Relaxed structures from a DFT study of N at the Σ7 (321)[-111] symmetric tilt grain boundary in fcc Rh

They can include metastable forms and reference structures, such as a clean host or a free molecule. Learned potentials proposed many of the starting structures, and made any amorphous part.

A periodic cell (NRh144), relaxed in r2SCAN with the first 24 atoms held:
145
Lattice="8.7772 -4.1051 0 2.1943 8.2103 0 0 0 24.8754" pbc="T T T"
Rh 4.859 -0.434 0.525
Rh 2.664 3.671 0.525
Rh 9.247 3.671 0.525
Rh 2.851 1.184 0.847
Rh 9.433 1.184 0.847
Rh 7.239 5.289 0.847
Rh 9.316 -1.677 1.377
Rh 7.122 2.428 1.377
Rh 4.928 6.534 1.377
Rh 0.515 -0.152 1.903
Rh 7.097 -0.152 1.903
Rh 4.903 3.953 1.903
Rh 3.806 -0.152 22.973
Rh 1.611 3.953 22.973
Rh 8.194 3.953 22.973
Rh 6.025 -1.676 23.498
Rh 3.831 2.429 23.498
Rh 10.413 2.429 23.498
Rh 8.336 -2.921 24.029
Rh 6.142 1.184 24.029
Rh 3.947 5.289 24.029
Rh 1.568 -0.434 24.351
Rh 8.15 -0.434 24.351
Rh 5.956 3.671 24.351
Rh 7.137 -2.77 2.415
Rh 4.943 1.333 2.417
Rh 2.748 5.438 2.413
Rh 4.929 -1.331 2.941
Rh 2.736 2.772 2.939
Rh 9.318 2.776 2.94
Rh 2.734 0.14 3.4
Rh 9.315 0.141 3.395
Rh 7.122 4.247 3.401
Rh 0.55 1.615 3.922
Rh 7.133 1.616 3.926
Rh 4.939 5.718 3.924
Rh 7.135 -1.025 4.43
Rh 4.941 3.078 4.433
Rh 2.748 7.185 4.43
Rh 2.75 4.54 4.941
Rh 9.33 4.543 4.949
Rh 4.944 0.436 4.956
Rh 9.33 1.898 5.446
Rh 4.942 -2.21 5.456
Rh 2.751 1.894 5.452
Rh 2.744 -0.74 5.936
Rh 9.323 -0.737 5.928
Rh 7.128 3.365 5.939
Rh 0.559 0.736 6.458
Rh 7.141 0.744 6.47
Rh 4.945 4.843 6.471
Rh 2.742 6.315 6.945
Rh 7.127 -1.895 6.952
Rh 4.939 2.21 6.961
Rh 2.737 3.679 7.444
Rh 9.323 3.67 7.448
Rh 4.941 -0.438 7.459
Rh 2.749 1.022 7.979
Rh 9.336 1.025 7.968
Rh 7.13 5.124 7.979
Rh 9.314 -1.618 8.433
Rh 7.14 2.491 8.487
Rh 4.953 6.593 8.482
Rh 0.564 -0.147 8.977
Rh 7.144 -0.142 9.005
Rh 4.952 3.963 9.012
Rh 7.127 -2.781 9.472
Rh 4.966 1.314 9.485
Rh 2.773 5.463 9.451
Rh 4.945 -1.331 9.999
Rh 2.803 2.752 9.958
Rh 9.33 2.783 9.987
Rh 2.788 0.124 10.541
Rh 9.278 0.209 10.525
Rh 7.156 4.264 10.531
Rh 0.515 1.551 10.995
Rh 4.971 5.781 11.046
Rh 7.141 1.685 11.066
N 1.637 3.094 11.491
Rh 7.007 -1.194 11.601
Rh 4.892 2.924 11.576
Rh 2.654 7.061 11.555
Rh 5.024 0.43 11.916
Rh 9.373 4.527 11.913
Rh 2.895 4.603 11.968
Rh 1.75 0.408 12.999
Rh 8.268 0.428 13.002
Rh 6.115 4.543 12.979
Rh 3.752 -1.182 13.307
Rh 8.115 2.919 13.306
Rh 1.577 2.967 13.443
Rh 6.053 -2.43 13.832
Rh 3.873 1.673 13.831
Rh 1.648 5.795 13.848
Rh 10.459 4.265 14.343
Rh 6.053 0.149 14.36
Rh 3.89 4.261 14.382
Rh 8.217 -1.335 14.905
Rh 6.036 2.775 14.885
Rh 3.838 6.876 14.891
Rh 1.651 1.312 15.421
Rh 8.236 1.334 15.409
Rh 6.052 5.436 15.405
Rh 3.85 -0.144 15.87
Rh 1.656 3.974 15.895
Rh 8.244 3.966 15.864
Rh 6.035 -1.611 16.398
Rh 3.842 2.491 16.394
Rh 10.423 2.496 16.397
Rh 8.229 -3.082 16.899
Rh 6.031 1.026 16.898
Rh 3.841 5.132 16.902
Rh 1.642 -0.442 17.433
Rh 8.226 -0.431 17.427
Rh 6.033 3.671 17.42
Rh 1.644 2.212 17.927
Rh 8.225 2.213 17.925
Rh 6.031 6.317 17.923
Rh 3.845 0.74 18.405
Rh 8.235 4.846 18.403
Rh 1.653 4.853 18.42
Rh 6.029 -0.74 18.939
Rh 3.837 3.363 18.941
Rh 10.417 3.365 18.942
Rh 8.232 -2.211 19.422
Rh 6.038 1.895 19.422
Rh 3.845 5.996 19.429
Rh 1.648 0.434 19.926
Rh 8.232 0.437 19.925
Rh 6.038 4.539 19.923
Rh 3.842 -1.026 20.446
Rh 1.649 3.079 20.446
Rh 8.231 3.08 20.446
Rh 6.033 -2.491 20.949
Rh 3.839 1.612 20.95
Rh 1.644 5.72 20.956
Rh 6.024 0.141 21.475
Rh 3.829 4.246 21.476
Rh 10.411 4.248 21.477
Rh 8.219 -1.33 21.935
Rh 6.024 2.774 21.936
Rh 3.83 6.88 21.938
Rh 1.65 1.334 22.46
Rh 8.231 1.334 22.461
Rh 6.038 5.438 22.458

A periodic cell (NRh144), relaxed in r2SCAN with the first 24 atoms held:
145
Lattice="8.7772 -4.1051 0 2.1943 8.2103 0 0 0 24.8754" pbc="T T T"
Rh 4.859 -0.434 0.525
Rh 2.664 3.671 0.525
Rh 9.247 3.671 0.525
Rh 2.851 1.184 0.847
Rh 9.433 1.184 0.847
Rh 7.239 5.289 0.847
Rh 9.316 -1.677 1.377
Rh 7.122 2.428 1.377
Rh 4.928 6.534 1.377
Rh 0.515 -0.152 1.903
Rh 7.097 -0.152 1.903
Rh 4.903 3.953 1.903
Rh 3.806 -0.152 22.973
Rh 1.611 3.953 22.973
Rh 8.194 3.953 22.973
Rh 6.025 -1.676 23.498
Rh 3.831 2.429 23.498
Rh 10.413 2.429 23.498
Rh 8.336 -2.921 24.029
Rh 6.142 1.184 24.029
Rh 3.947 5.289 24.029
Rh 1.568 -0.434 24.351
Rh 8.15 -0.434 24.351
Rh 5.956 3.671 24.351
Rh 7.137 -2.77 2.416
Rh 4.943 1.333 2.416
Rh 2.75 5.437 2.412
Rh 4.93 -1.332 2.942
Rh 2.735 2.771 2.939
Rh 9.317 2.774 2.936
Rh 2.735 0.139 3.399
Rh 9.316 0.137 3.395
Rh 7.122 4.245 3.401
Rh 0.551 1.612 3.924
Rh 7.131 1.611 3.927
Rh 4.94 5.716 3.927
Rh 7.137 -1.027 4.433
Rh 4.942 3.074 4.432
Rh 2.749 7.182 4.426
Rh 2.748 4.532 4.942
Rh 9.331 4.54 4.949
Rh 4.945 0.433 4.956
Rh 9.332 1.894 5.435
Rh 4.945 -2.213 5.457
Rh 2.752 1.889 5.453
Rh 2.745 -0.744 5.935
Rh 9.324 -0.741 5.933
Rh 7.131 3.36 5.938
Rh 0.558 0.732 6.461
Rh 7.146 0.741 6.474
Rh 4.949 4.838 6.469
Rh 2.745 6.294 6.927
Rh 7.132 -1.895 6.957
Rh 4.942 2.205 6.96
Rh 9.326 3.659 7.442
Rh 4.939 -0.439 7.464
Rh 2.748 3.663 7.452
Rh 2.75 1.021 7.98
Rh 9.339 1.019 7.969
Rh 7.133 5.131 7.981
Rh 9.328 -1.624 8.451
Rh 7.139 2.491 8.49
Rh 4.94 6.59 8.473
Rh 0.556 -0.171 8.953
Rh 7.15 -0.14 9.011
Rh 4.958 3.962 9.017
Rh 7.129 -2.803 9.46
Rh 4.953 1.326 9.482
Rh 2.775 5.43 9.455
Rh 4.937 -1.338 9.997
Rh 2.774 2.777 9.984
Rh 9.325 2.771 9.981
Rh 2.774 0.142 10.526
Rh 9.381 0.209 10.51
Rh 7.163 4.267 10.529
Rh 0.603 1.51 10.954
Rh 7.123 1.709 11.054
Rh 4.97 5.779 11.052
Rh 2.666 7.059 11.542
Rh 6.959 -1.196 11.612
Rh 4.831 2.923 11.591
Rh 5.007 0.426 11.905
Rh 9.386 4.497 11.907
Rh 2.854 4.559 11.9
N 8.973 -1.004 11.993
Rh 1.756 0.42 12.997
Rh 8.256 0.511 13.027
Rh 6.118 4.538 12.973
Rh 3.751 -1.189 13.305
Rh 1.6 2.983 13.404
Rh 8.129 2.974 13.361
Rh 6.059 -2.431 13.838
Rh 3.861 1.687 13.83
Rh 1.691 5.806 13.811
Rh 10.455 4.269 14.346
Rh 6.039 0.157 14.366
Rh 3.878 4.269 14.352
Rh 8.212 -1.32 14.944
Rh 6.027 2.782 14.889
Rh 3.841 6.88 14.884
Rh 1.645 1.319 15.415
Rh 8.237 1.345 15.431
Rh 6.051 5.439 15.403
Rh 3.848 -0.138 15.866
Rh 1.657 3.974 15.886
Rh 8.24 3.972 15.881
Rh 6.03 -1.605 16.401
Rh 3.84 2.496 16.393
Rh 10.428 2.499 16.392
Rh 8.229 -3.077 16.901
Rh 6.03 1.034 16.9
Rh 3.844 5.133 16.895
Rh 1.643 -0.437 17.427
Rh 8.223 -0.426 17.44
Rh 6.031 3.675 17.422
Rh 1.643 2.213 17.927
Rh 8.225 2.218 17.931
Rh 6.031 6.319 17.921
Rh 3.846 0.744 18.402
Rh 1.654 4.85 18.405
Rh 8.234 4.85 18.406
Rh 6.028 -0.736 18.943
Rh 3.836 3.367 18.939
Rh 10.417 3.367 18.942
Rh 8.231 -2.21 19.427
Rh 6.038 1.899 19.425
Rh 3.841 6.001 19.423
Rh 1.648 0.436 19.924
Rh 8.233 0.439 19.928
Rh 6.037 4.544 19.923
Rh 3.841 -1.023 20.445
Rh 1.649 3.082 20.445
Rh 8.23 3.083 20.449
Rh 3.838 1.615 20.948
Rh 6.032 -2.489 20.952
Rh 1.644 5.72 20.954
Rh 6.023 0.144 21.476
Rh 3.828 4.247 21.475
Rh 10.411 4.247 21.476
Rh 8.219 -1.329 21.936
Rh 6.024 2.777 21.936
Rh 3.83 6.88 21.936
Rh 1.65 1.333 22.458
Rh 8.232 1.335 22.462
Rh 6.038 5.44 22.459

A periodic cell (NRh144), relaxed in r2SCAN with the first 24 atoms held:
145
Lattice="8.7772 -4.1051 0 2.1943 8.2103 0 0 0 24.8754" pbc="T T T"
Rh 4.859 -0.434 0.525
Rh 2.664 3.671 0.525
Rh 9.247 3.671 0.525
Rh 2.851 1.184 0.847
Rh 9.433 1.184 0.847
Rh 7.239 5.289 0.847
Rh 9.316 -1.677 1.377
Rh 7.122 2.428 1.377
Rh 4.928 6.534 1.377
Rh 0.515 -0.152 1.903
Rh 7.097 -0.152 1.903
Rh 4.903 3.953 1.903
Rh 3.806 -0.152 22.973
Rh 1.611 3.953 22.973
Rh 8.194 3.953 22.973
Rh 6.025 -1.676 23.498
Rh 3.831 2.429 23.498
Rh 10.413 2.429 23.498
Rh 8.336 -2.921 24.029
Rh 6.142 1.184 24.029
Rh 3.947 5.289 24.029
Rh 1.568 -0.434 24.351
Rh 8.15 -0.434 24.351
Rh 5.956 3.671 24.351
Rh 7.14 -2.775 2.422
Rh 4.947 1.332 2.418
Rh 2.751 5.436 2.419
Rh 4.935 -1.333 2.944
Rh 2.74 2.77 2.943
Rh 9.323 2.769 2.945
Rh 2.739 0.137 3.401
Rh 9.321 0.136 3.404
Rh 7.127 4.241 3.403
Rh 0.56 1.609 3.93
Rh 7.141 1.611 3.932
Rh 4.947 5.713 3.93
Rh 7.145 -1.03 4.441
Rh 4.951 3.072 4.437
Rh 2.755 7.178 4.434
Rh 9.342 4.536 4.946
Rh 4.954 0.429 4.957
Rh 2.759 4.532 4.957
Rh 4.956 -2.221 5.458
Rh 2.76 1.885 5.458
Rh 9.344 1.887 5.464
Rh 2.752 -0.752 5.937
Rh 9.335 -0.749 5.944
Rh 7.147 3.358 5.948
Rh 0.566 0.726 6.479
Rh 7.157 0.733 6.481
Rh 4.963 4.835 6.478
Rh 7.146 -1.914 6.962
Rh 4.956 2.197 6.96
Rh 2.755 6.302 6.958
Rh 4.954 -0.449 7.458
Rh 2.763 3.651 7.454
Rh 9.342 3.653 7.481
Rh 2.767 1.005 7.982
Rh 9.352 1.017 7.998
Rh 7.156 5.118 7.992
Rh 9.354 -1.631 8.483
Rh 7.168 2.485 8.497
Rh 4.96 6.581 8.483
Rh 0.584 -0.156 8.988
Rh 7.165 -0.155 9.008
Rh 4.986 3.947 9.016
Rh 7.162 -2.774 9.476
Rh 4.975 1.318 9.468
Rh 2.792 5.382 9.462
Rh 4.953 -1.337 9.99
Rh 2.772 2.746 9.991
Rh 9.339 2.704 10.072
Rh 2.801 0.144 10.531
Rh 9.378 0.094 10.539
Rh 7.172 4.257 10.553
Rh 7.121 1.648 11.038
Rh 0.605 1.674 11.039
Rh 4.995 5.768 11.033
Rh 7.033 -1.143 11.531
Rh 2.802 7.067 11.507
Rh 4.866 2.903 11.572
Rh 5.011 0.421 11.912
Rh 2.884 4.489 11.885
Rh 9.462 4.609 11.965
N 9.693 2.662 12.072
Rh 8.257 0.383 12.981
Rh 1.728 0.475 12.989
Rh 6.076 4.546 12.983
Rh 3.707 -1.173 13.294
Rh 8.036 2.924 13.281
Rh 1.538 2.959 13.309
Rh 6.021 -2.399 13.819
Rh 3.85 1.697 13.816
Rh 1.636 5.801 13.75
Rh 6.036 0.165 14.35
Rh 3.827 4.282 14.352
Rh 10.452 4.296 14.403
Rh 8.201 -1.325 14.888
Rh 5.998 2.783 14.875
Rh 3.815 6.9 14.876
Rh 1.642 1.349 15.408
Rh 8.194 1.328 15.407
Rh 6.018 5.45 15.391
Rh 8.216 3.974 15.849
Rh 3.827 -0.127 15.855
Rh 1.626 3.987 15.852
Rh 6.012 -1.604 16.382
Rh 3.807 2.51 16.391
Rh 10.396 2.498 16.376
Rh 8.21 -3.068 16.904
Rh 6.006 1.04 16.888
Rh 3.817 5.145 16.889
Rh 1.624 -0.425 17.415
Rh 8.207 -0.423 17.417
Rh 6.012 3.683 17.408
Rh 1.624 2.222 17.924
Rh 8.208 2.222 17.91
Rh 6.014 6.326 17.911
Rh 3.829 0.75 18.397
Rh 1.635 4.856 18.393
Rh 8.218 4.855 18.397
Rh 6.014 -0.733 18.932
Rh 3.82 3.374 18.932
Rh 10.403 3.369 18.933
Rh 8.218 -2.203 19.418
Rh 6.024 1.902 19.413
Rh 3.831 6.007 19.416
Rh 1.636 0.441 19.919
Rh 8.218 0.442 19.917
Rh 6.026 4.546 19.915
Rh 3.832 -1.021 20.439
Rh 1.637 3.086 20.443
Rh 8.22 3.085 20.439
Rh 6.023 -2.487 20.946
Rh 3.83 1.618 20.945
Rh 1.636 5.722 20.945
Rh 6.016 0.145 21.471
Rh 3.822 4.25 21.471
Rh 10.404 4.248 21.471
Rh 8.213 -1.327 21.934
Rh 6.019 2.778 21.932
Rh 3.825 6.883 21.933
Rh 1.646 1.334 22.456
Rh 8.229 1.335 22.455
Rh 6.033 5.439 22.455

A periodic cell (NRh144), relaxed in r2SCAN with the first 24 atoms held:
145
Lattice="8.7772 -4.1051 0 2.1943 8.2103 0 0 0 24.8754" pbc="T T T"
Rh 4.859 -0.434 0.525
Rh 2.664 3.671 0.525
Rh 9.247 3.671 0.525
Rh 2.851 1.184 0.847
Rh 9.433 1.184 0.847
Rh 7.239 5.289 0.847
Rh 9.316 -1.677 1.377
Rh 7.122 2.428 1.377
Rh 4.928 6.534 1.377
Rh 0.515 -0.152 1.903
Rh 7.097 -0.152 1.903
Rh 4.903 3.953 1.903
Rh 3.806 -0.152 22.973
Rh 1.611 3.953 22.973
Rh 8.194 3.953 22.973
Rh 6.025 -1.676 23.498
Rh 3.831 2.429 23.498
Rh 10.413 2.429 23.498
Rh 8.336 -2.921 24.029
Rh 6.142 1.184 24.029
Rh 3.947 5.289 24.029
Rh 1.568 -0.434 24.351
Rh 8.15 -0.434 24.351
Rh 5.956 3.671 24.351
Rh 7.143 -2.769 2.414
Rh 4.949 1.337 2.414
Rh 2.755 5.44 2.416
Rh 4.939 -1.329 2.942
Rh 2.745 2.777 2.941
Rh 9.327 2.776 2.937
Rh 2.745 0.144 3.396
Rh 9.327 0.143 3.398
Rh 7.133 4.249 3.397
Rh 0.565 1.617 3.922
Rh 7.147 1.616 3.925
Rh 4.954 5.72 3.926
Rh 7.153 -1.024 4.433
Rh 4.958 3.082 4.433
Rh 2.764 7.184 4.429
Rh 9.351 4.545 4.948
Rh 4.963 0.44 4.951
Rh 2.768 4.542 4.953
Rh 9.353 1.9 5.442
Rh 4.964 -2.208 5.454
Rh 2.771 1.898 5.451
Rh 2.766 -0.732 5.93
Rh 9.349 -0.738 5.935
Rh 7.152 3.37 5.93
Rh 0.584 0.742 6.461
Rh 7.168 0.748 6.467
Rh 4.972 4.852 6.475
Rh 2.771 6.322 6.946
Rh 7.16 -1.894 6.955
Rh 4.966 2.219 6.955
Rh 4.969 -0.43 7.444
Rh 9.356 3.673 7.441
Rh 2.776 3.675 7.459
Rh 2.781 1.04 7.98
Rh 9.371 1.028 7.963
Rh 7.167 5.127 7.978
Rh 9.372 -1.606 8.479
Rh 7.173 2.502 8.473
Rh 4.988 6.615 8.472
Rh 0.601 -0.133 8.985
Rh 7.183 -0.14 8.994
Rh 4.991 3.973 9.031
Rh 7.185 -2.782 9.473
Rh 4.996 1.322 9.461
Rh 2.811 5.452 9.457
Rh 4.999 -1.319 9.966
Rh 2.801 2.783 9.993
Rh 9.372 2.78 9.972
Rh 2.821 0.186 10.534
Rh 9.348 0.162 10.466
Rh 7.204 4.268 10.54
Rh 0.593 1.647 11.024
Rh 7.173 1.702 11.008
Rh 5.056 5.864 10.994
Rh 2.73 7.085 11.491
Rh 7.013 -1.258 11.587
Rh 4.912 2.844 11.556
Rh 5.072 0.395 11.912
Rh 9.446 4.495 11.915
Rh 3.14 4.567 11.98
N 1.23 4.543 12.289
Rh 1.72 0.42 12.987
Rh 8.133 0.434 12.995
Rh 6.041 4.548 12.96
Rh 3.724 -1.166 13.312
Rh 1.536 2.916 13.305
Rh 8.057 2.965 13.3
Rh 6.025 -2.451 13.804
Rh 3.837 1.677 13.8
Rh 1.644 5.801 13.8
Rh 5.98 0.132 14.396
Rh 3.864 4.238 14.439
Rh 10.427 4.258 14.353
Rh 8.171 -1.346 14.917
Rh 5.997 2.768 14.883
Rh 3.791 6.865 14.875
Rh 1.614 1.31 15.401
Rh 8.171 1.328 15.415
Rh 6.021 5.433 15.397
Rh 3.791 -0.151 15.882
Rh 1.614 3.954 15.879
Rh 8.21 3.962 15.861
Rh 5.996 -1.622 16.396
Rh 3.805 2.475 16.395
Rh 10.379 2.483 16.375
Rh 8.201 -3.09 16.898
Rh 5.994 1.019 16.905
Rh 3.811 5.129 16.908
Rh 1.606 -0.454 17.433
Rh 8.197 -0.436 17.423
Rh 6.006 3.666 17.416
Rh 1.616 2.204 17.916
Rh 8.204 2.208 17.918
Rh 6.007 6.309 17.923
Rh 3.818 0.733 18.409
Rh 1.629 4.846 18.403
Rh 8.212 4.838 18.405
Rh 6.007 -0.746 18.938
Rh 3.814 3.358 18.935
Rh 10.393 3.361 18.947
Rh 8.212 -2.215 19.42
Rh 6.018 1.892 19.424
Rh 3.822 5.997 19.426
Rh 1.629 0.432 19.925
Rh 8.215 0.434 19.922
Rh 6.02 4.535 19.921
Rh 3.825 -1.03 20.447
Rh 1.632 3.077 20.443
Rh 8.211 3.076 20.448
Rh 6.02 -2.494 20.948
Rh 3.825 1.612 20.95
Rh 1.629 5.715 20.951
Rh 6.013 0.139 21.473
Rh 3.818 4.245 21.47
Rh 10.4 4.245 21.476
Rh 8.21 -1.331 21.934
Rh 6.014 2.773 21.938
Rh 3.82 6.877 21.94
Rh 1.644 1.332 22.457
Rh 8.227 1.332 22.46
Rh 6.032 5.436 22.458

A periodic cell (NRh144), relaxed in r2SCAN with the first 24 atoms held:
145
Lattice="8.7772 -4.1051 0 2.1943 8.2103 0 0 0 24.8754" pbc="T T T"
Rh 4.859 -0.434 0.525
Rh 2.664 3.671 0.525
Rh 9.247 3.671 0.525
Rh 2.851 1.184 0.847
Rh 9.433 1.184 0.847
Rh 7.239 5.289 0.847
Rh 9.316 -1.677 1.377
Rh 7.122 2.428 1.377
Rh 4.928 6.534 1.377
Rh 0.515 -0.152 1.903
Rh 7.097 -0.152 1.903
Rh 4.903 3.953 1.903
Rh 3.806 -0.152 22.973
Rh 1.611 3.953 22.973
Rh 8.194 3.953 22.973
Rh 6.025 -1.676 23.498
Rh 3.831 2.429 23.498
Rh 10.413 2.429 23.498
Rh 8.336 -2.921 24.029
Rh 6.142 1.184 24.029
Rh 3.947 5.289 24.029
Rh 1.568 -0.434 24.351
Rh 8.15 -0.434 24.351
Rh 5.956 3.671 24.351
Rh 7.136 -2.769 2.414
Rh 4.941 1.339 2.414
Rh 2.747 5.442 2.416
Rh 4.925 -1.325 2.938
Rh 2.733 2.781 2.942
Rh 9.317 2.775 2.938
Rh 2.73 0.15 3.4
Rh 9.314 0.147 3.403
Rh 7.118 4.253 3.402
Rh 0.547 1.622 3.928
Rh 7.128 1.628 3.914
Rh 4.933 5.729 3.928
Rh 7.133 -1.017 4.425
Rh 4.934 3.092 4.434
Rh 2.74 7.193 4.432
Rh 4.936 0.452 4.944
Rh 9.327 4.545 4.942
Rh 2.744 4.553 4.958
Rh 4.934 -2.199 5.447
Rh 2.743 1.91 5.456
Rh 9.326 1.909 5.455
Rh 2.732 -0.726 5.934
Rh 9.318 -0.726 5.946
Rh 7.122 3.381 5.939
Rh 7.134 0.766 6.444
Rh 0.552 0.751 6.473
Rh 4.941 4.863 6.477
Rh 7.125 -1.895 6.931
Rh 4.933 2.23 6.961
Rh 2.743 6.332 6.964
Rh 4.919 -0.411 7.436
Rh 2.736 3.687 7.466
Rh 9.319 3.692 7.452
Rh 2.731 1.046 7.982
Rh 9.334 1.057 7.973
Rh 7.131 5.167 7.98
Rh 9.324 -1.618 8.488
Rh 7.125 2.531 8.49
Rh 4.939 6.626 8.485
Rh 7.081 -0.138 8.877
Rh 0.552 -0.126 9.019
Rh 4.949 3.987 9.023
Rh 7.134 -2.759 9.502
Rh 4.92 1.366 9.48
Rh 2.775 5.462 9.481
Rh 4.897 -1.282 9.999
Rh 2.735 2.799 9.999
Rh 9.322 2.809 9.975
Rh 2.752 0.186 10.53
Rh 7.161 4.339 10.505
Rh 9.463 0.182 10.584
N 7.562 0.162 10.68
Rh 0.551 1.661 11.066
Rh 4.958 5.816 11.072
Rh 7.115 1.905 11.285
Rh 4.77 2.952 11.594
Rh 2.63 7.043 11.583
Rh 6.883 -1.282 11.771
Rh 4.965 0.465 11.911
Rh 9.379 4.482 11.933
Rh 2.85 4.569 11.926
Rh 1.743 0.418 12.974
Rh 8.335 0.43 13.015
Rh 6.132 4.513 12.962
Rh 3.765 -1.207 13.305
Rh 1.57 2.914 13.298
Rh 8.18 2.946 13.431
Rh 3.858 1.66 13.85
Rh 1.686 5.761 13.842
Rh 6.041 -2.52 13.913
Rh 6.064 0.111 14.345
Rh 3.889 4.239 14.353
Rh 10.473 4.238 14.355
Rh 8.241 -1.356 14.876
Rh 6.04 2.747 14.89
Rh 3.858 6.862 14.878
Rh 1.667 1.31 15.397
Rh 8.251 1.294 15.433
Rh 6.046 5.403 15.406
Rh 3.864 -0.162 15.864
Rh 1.671 3.941 15.866
Rh 8.248 3.928 15.924
Rh 6.047 -1.636 16.402
Rh 3.853 2.473 16.393
Rh 10.444 2.471 16.395
Rh 8.241 -3.098 16.899
Rh 6.043 1 16.894
Rh 3.848 5.111 16.893
Rh 1.654 -0.451 17.416
Rh 8.236 -0.462 17.427
Rh 6.037 3.648 17.428
Rh 1.651 2.193 17.919
Rh 8.235 2.184 17.933
Rh 6.038 6.298 17.92
Rh 3.854 0.725 18.401
Rh 1.66 4.827 18.403
Rh 8.242 4.831 18.417
Rh 6.036 -0.756 18.942
Rh 10.426 3.349 18.941
Rh 3.842 3.35 18.939
Rh 8.24 -2.227 19.426
Rh 6.043 1.879 19.424
Rh 3.85 5.986 19.419
Rh 1.655 0.422 19.92
Rh 8.238 0.42 19.926
Rh 6.042 4.529 19.925
Rh 3.846 -1.035 20.442
Rh 1.652 3.069 20.445
Rh 8.236 3.069 20.448
Rh 3.843 1.605 20.947
Rh 1.649 5.709 20.949
Rh 6.037 -2.499 20.954
Rh 6.026 0.135 21.477
Rh 3.831 4.24 21.475
Rh 10.415 4.238 21.476
Rh 8.221 -1.338 21.937
Rh 6.026 2.769 21.935
Rh 3.833 6.875 21.934
Rh 1.651 1.328 22.457
Rh 8.234 1.329 22.458
Rh 6.039 5.436 22.459

A periodic cell (NRh144), relaxed in r2SCAN with the first 24 atoms held:
145
Lattice="8.7772 -4.1051 0 2.1943 8.2103 0 0 0 24.8754" pbc="T T T"
Rh 4.859 -0.434 0.525
Rh 2.664 3.671 0.525
Rh 9.247 3.671 0.525
Rh 2.851 1.184 0.847
Rh 9.433 1.184 0.847
Rh 7.239 5.289 0.847
Rh 9.316 -1.677 1.377
Rh 7.122 2.428 1.377
Rh 4.928 6.534 1.377
Rh 0.515 -0.152 1.903
Rh 7.097 -0.152 1.903
Rh 4.903 3.953 1.903
Rh 3.806 -0.152 22.973
Rh 1.611 3.953 22.973
Rh 8.194 3.953 22.973
Rh 6.025 -1.676 23.498
Rh 3.831 2.429 23.498
Rh 10.413 2.429 23.498
Rh 8.336 -2.921 24.029
Rh 6.142 1.184 24.029
Rh 3.947 5.289 24.029
Rh 1.568 -0.434 24.351
Rh 8.15 -0.434 24.351
Rh 5.956 3.671 24.351
Rh 7.133 -2.77 2.418
Rh 4.94 1.336 2.419
Rh 2.745 5.441 2.418
Rh 4.924 -1.326 2.943
Rh 2.729 2.779 2.942
Rh 9.312 2.775 2.941
Rh 2.726 0.146 3.403
Rh 9.31 0.145 3.405
Rh 7.113 4.249 3.398
Rh 0.542 1.621 3.929
Rh 7.126 1.621 3.93
Rh 4.931 5.724 3.93
Rh 7.128 -1.018 4.436
Rh 4.931 3.085 4.434
Rh 2.735 7.189 4.433
Rh 9.322 4.551 4.943
Rh 4.932 0.444 4.955
Rh 2.74 4.548 4.959
Rh 4.933 -2.203 5.455
Rh 2.737 1.904 5.456
Rh 9.323 1.906 5.461
Rh 2.726 -0.733 5.939
Rh 9.312 -0.731 5.948
Rh 7.12 3.377 5.938
Rh 0.534 0.744 6.471
Rh 7.129 0.753 6.47
Rh 4.934 4.855 6.478
Rh 7.115 -1.884 6.961
Rh 4.921 2.221 6.961
Rh 2.727 6.326 6.963
Rh 4.916 -0.421 7.456
Rh 2.729 3.681 7.462
Rh 9.306 3.683 7.468
Rh 2.697 1.033 7.965
Rh 9.316 1.042 7.982
Rh 7.119 5.144 7.982
Rh 9.31 -1.594 8.493
Rh 7.1 2.513 8.463
Rh 4.924 6.609 8.488
Rh 0.534 -0.127 9.012
Rh 7.109 -0.131 8.989
Rh 4.946 3.979 9.03
Rh 7.127 -2.76 9.48
Rh 4.885 1.34 9.456
Rh 2.775 5.442 9.482
Rh 4.914 -1.312 9.992
Rh 2.726 2.788 9.992
Rh 9.341 2.8 10.039
Rh 9.363 0.143 10.541
Rh 2.745 0.167 10.514
Rh 7.145 4.313 10.537
Rh 7.006 1.658 11.005
Rh 0.57 1.705 11.065
Rh 4.963 5.798 11.07
Rh 6.968 -1.187 11.589
Rh 4.795 2.924 11.59
Rh 2.696 7.07 11.572
N 8.755 1.851 11.705
Rh 4.963 0.43 11.908
Rh 2.843 4.554 11.909
Rh 9.434 4.598 11.917
Rh 1.758 0.437 12.976
Rh 8.307 0.36 12.998
Rh 6.128 4.517 12.966
Rh 3.748 -1.207 13.305
Rh 1.595 2.921 13.32
Rh 8.201 2.945 13.318
Rh 6.063 -2.45 13.839
Rh 3.88 1.664 13.842
Rh 1.726 5.744 13.869
Rh 3.896 4.239 14.342
Rh 10.482 4.242 14.349
Rh 6.075 0.131 14.355
Rh 8.256 -1.36 14.897
Rh 6.069 2.754 14.875
Rh 3.863 6.868 14.88
Rh 1.677 1.309 15.406
Rh 8.254 1.297 15.428
Rh 6.066 5.414 15.399
Rh 3.87 -0.159 15.864
Rh 1.677 3.944 15.871
Rh 8.264 3.947 15.864
Rh 6.055 -1.629 16.389
Rh 3.865 2.479 16.39
Rh 10.442 2.477 16.392
Rh 8.245 -3.106 16.905
Rh 6.05 1.01 16.891
Rh 3.857 5.115 16.89
Rh 1.659 -0.451 17.42
Rh 8.242 -0.455 17.423
Rh 6.049 3.658 17.414
Rh 1.66 2.197 17.92
Rh 8.24 2.2 17.921
Rh 6.046 6.303 17.916
Rh 3.86 0.729 18.4
Rh 1.666 4.833 18.402
Rh 8.247 4.837 18.406
Rh 6.042 -0.751 18.936
Rh 3.849 3.354 18.936
Rh 10.43 3.352 18.941
Rh 8.245 -2.221 19.421
Rh 6.049 1.885 19.417
Rh 3.855 5.989 19.419
Rh 1.658 0.425 19.923
Rh 8.241 0.427 19.922
Rh 6.047 4.532 19.918
Rh 3.851 -1.033 20.441
Rh 1.657 3.072 20.443
Rh 8.239 3.072 20.445
Rh 6.04 -2.498 20.949
Rh 3.846 1.607 20.946
Rh 1.652 5.712 20.948
Rh 6.029 0.137 21.474
Rh 3.834 4.241 21.474
Rh 10.417 4.241 21.477
Rh 8.224 -1.334 21.933
Rh 6.029 2.771 21.933
Rh 3.836 6.875 21.934
Rh 1.652 1.33 22.457
Rh 8.236 1.331 22.458
Rh 6.04 5.436 22.456
